Relaxed structures: Aem2 Bi2TeO5(100) on P63/mmc MoSe2(0001)

1 cell of Bi2TeO5(100) on 5 of MoSe2(0001), with [001] along [1-100]; the film is strained by +4.3% and +0.7% in the plane and −1.7% along its normal. The learned potential PET-MAD placed the film on the substrate, for up to three pairs of terminations. DFT then relaxed up to 6 Å on each side of the interface, with the rest of the substrate held and the rest of the film rigid, and the same atoms of each slab alone.

The interface (16 Bi, 20 Mo, 40 O, 40 Se and 8 Te atoms), relaxed in r2SCAN+rVV10:
124
Lattice="0 5.733 0 -8.2749 -2.8665 0 0 0 60.48" pbc="T T F"
Se -6.615 -1.911 6.857
Se -8.27 0.955 6.857
Se -4.96 0.955 6.857
Se -1.65 0.955 6.857
Se -3.305 3.822 6.857
Mo -8.272 -0.956 8.512
Mo -4.962 -0.956 8.512
Mo -6.617 1.91 8.512
Mo -3.307 1.91 8.512
Mo -1.652 4.777 8.512
Se -6.617 -1.912 10.161
Se -8.273 0.954 10.161
Se -4.963 0.954 10.161
Se -1.653 0.954 10.161
Se -3.308 3.821 10.161
Se -4.965 -0.956 13.446
Se -6.62 1.911 13.446
Se -3.31 1.911 13.446
Se 0 1.911 13.446
Se -1.655 4.777 13.446
Mo -6.62 -1.911 15.105
Mo -4.965 0.956 15.105
Mo -1.655 0.956 15.105
Mo -3.31 3.822 15.105
Mo 0 3.822 15.105
Se -4.965 -0.956 16.764
Se -6.62 1.911 16.764
Se -3.31 1.911 16.764
Se 0 1.911 16.764
Se -1.655 4.777 16.764
Se -6.62 -1.911 20.008
Se -4.965 0.956 20.008
Se -1.655 0.956 20.008
Se -3.31 3.822 20.008
Se 0 3.822 20.008
Mo -4.965 -0.956 21.668
Mo -6.62 1.911 21.668
Mo -3.31 1.911 21.668
Mo 0 1.911 21.668
Mo -1.655 4.777 21.668
Se -6.62 -1.911 23.327
Se -4.965 0.956 23.327
Se -1.655 0.956 23.327
Se -3.31 3.822 23.327
Se 0 3.822 23.327
Se -4.977 -0.921 26.574
Se -6.637 1.945 26.572
Se -0.012 1.947 26.571
Se -3.323 1.95 26.57
Se -1.67 4.812 26.577
Mo -6.634 -1.876 28.23
Mo -4.981 0.994 28.227
Mo -1.668 0.996 28.228
Mo -3.325 3.859 28.235
Mo -0.014 3.857 28.231
Se -4.979 -0.914 29.892
Se -6.637 1.942 29.887
Se -3.325 1.946 29.873
Se -0.011 1.944 29.887
Se -1.669 4.819 29.891
O -1.697 2.296 32.694
O -4.937 2.401 32.755
Bi -3.366 0.844 33.237
Te -6.142 -2.011 33.296
Te -0.61 3.696 33.283
O -4.983 -0.782 34.11
O -1.853 4.851 34.065
O -8.238 0.037 34.84
O -6.813 2.9 34.821
O -3.275 1.468 35.179
Bi -3.401 3.459 36.113
Bi -0.677 0.962 36.192
Bi -6.144 0.838 36.25
O -4.857 2.425 37.286
O -1.878 2.526 37.296
O -7.51 -0.856 37.422
O -7.508 2.009 37.494
O -4.859 -0.45 37.616
O -1.868 -0.35 37.647
Bi -6.14 -2.026 38.671
Bi -0.667 3.842 38.722
Bi -3.397 0.582 38.822
O -3.306 4.362 39.772
O -8.22 -2.835 40.115
O -6.702 -0.039 40.152
O -2.096 1.788 40.866
O -5.123 2.273 40.869
Te -0.635 0.888 41.638
Te -6.164 0.907 41.653
Bi -3.386 3.662 41.719
O -4.794 -0.243 42.259
O -1.528 5.098 42.326
O -1.524 2.224 43.915
O -4.794 2.617 43.991
Bi -3.392 0.792 44.529
Te -6.163 -1.962 44.591
Te -0.643 3.752 44.609
O -5.121 -0.6 45.378
O -2.109 4.648 45.372
O -8.236 0.036 46.138
O -6.707 2.831 46.093
O -3.296 1.489 46.479
Bi -3.396 3.443 47.417
Bi -0.666 0.975 47.522
Bi -6.141 0.838 47.573
O -4.856 2.412 48.624
O -1.866 2.518 48.597
O -7.51 -0.856 48.751
O -7.508 2.009 48.823
O -4.859 -0.45 48.945
O -1.868 -0.35 48.976
Bi -6.137 -2.022 49.994
Bi -3.403 0.615 50.127
Bi -0.665 3.828 50.061
O -3.298 4.374 51.102
O -6.824 0.017 51.423
O -8.21 2.884 51.425
O -4.968 2.065 52.126
O -1.914 1.918 52.179
Te -0.631 0.806 52.977
Te -6.148 0.855 52.951
Bi -3.382 3.741 53.044
O -4.973 -0.482 53.557
O -1.655 5.093 53.602

The strained slab of Aem2 Bi2TeO5(100) alone (16 Bi, 40 O and 8 Te atoms), relaxed in r2SCAN+rVV10:
64
Lattice="0 5.733 0 -8.2749 -2.8665 0 0 0 34.56" pbc="T T F"
O -1.698 2.302 6.825
O -4.985 2.384 6.899
Bi -3.375 0.899 7.384
Te -0.633 3.71 7.442
Te -6.143 -1.998 7.475
O -1.883 4.845 8.239
O -4.958 -0.803 8.297
O -8.233 0.035 8.98
O -6.839 2.904 8.983
O -3.281 1.52 9.322
Bi -3.405 3.501 10.285
Bi -6.146 0.86 10.417
Bi -0.681 0.984 10.357
O -4.865 2.443 11.446
O -1.879 2.546 11.458
O -7.513 -0.839 11.587
O -7.511 2.026 11.659
O -4.862 -0.432 11.781
O -1.871 -0.333 11.812
Bi -6.143 -2.009 12.835
Bi -0.67 3.859 12.887
Bi -3.401 0.599 12.987
O -3.309 4.379 13.936
O -8.223 -2.818 14.28
O -6.706 -0.022 14.317
O -2.099 1.805 15.031
O -5.127 2.29 15.034
Te -6.168 0.925 15.817
Te -0.639 0.905 15.803
Bi -3.39 3.679 15.884
O -4.798 -0.226 16.423
O -1.531 5.115 16.491
O -1.527 2.241 18.08
O -4.798 2.634 18.156
Bi -3.396 0.81 18.694
Te -6.166 -1.945 18.756
Te -0.647 3.77 18.774
O -5.124 -0.583 19.543
O -2.113 4.666 19.537
O -8.24 0.053 20.303
O -6.71 2.849 20.257
O -3.3 1.506 20.644
Bi -3.399 3.46 21.581
Bi -6.145 0.855 21.738
Bi -0.669 0.993 21.687
O -4.86 2.429 22.789
O -1.87 2.535 22.762
O -7.513 -0.839 22.916
O -7.511 2.026 22.988
O -4.862 -0.432 23.11
O -1.871 -0.333 23.14
Bi -6.141 -2.005 24.159
Bi -0.669 3.845 24.226
Bi -3.406 0.632 24.291
O -3.301 4.392 25.267
O -8.213 -2.832 25.59
O -6.827 0.035 25.588
O -1.917 1.935 26.344
O -4.971 2.083 26.291
Te -0.634 0.823 27.142
Te -6.151 0.873 27.116
Bi -3.385 3.758 27.209
O -4.976 -0.465 27.722
O -1.659 5.11 27.767
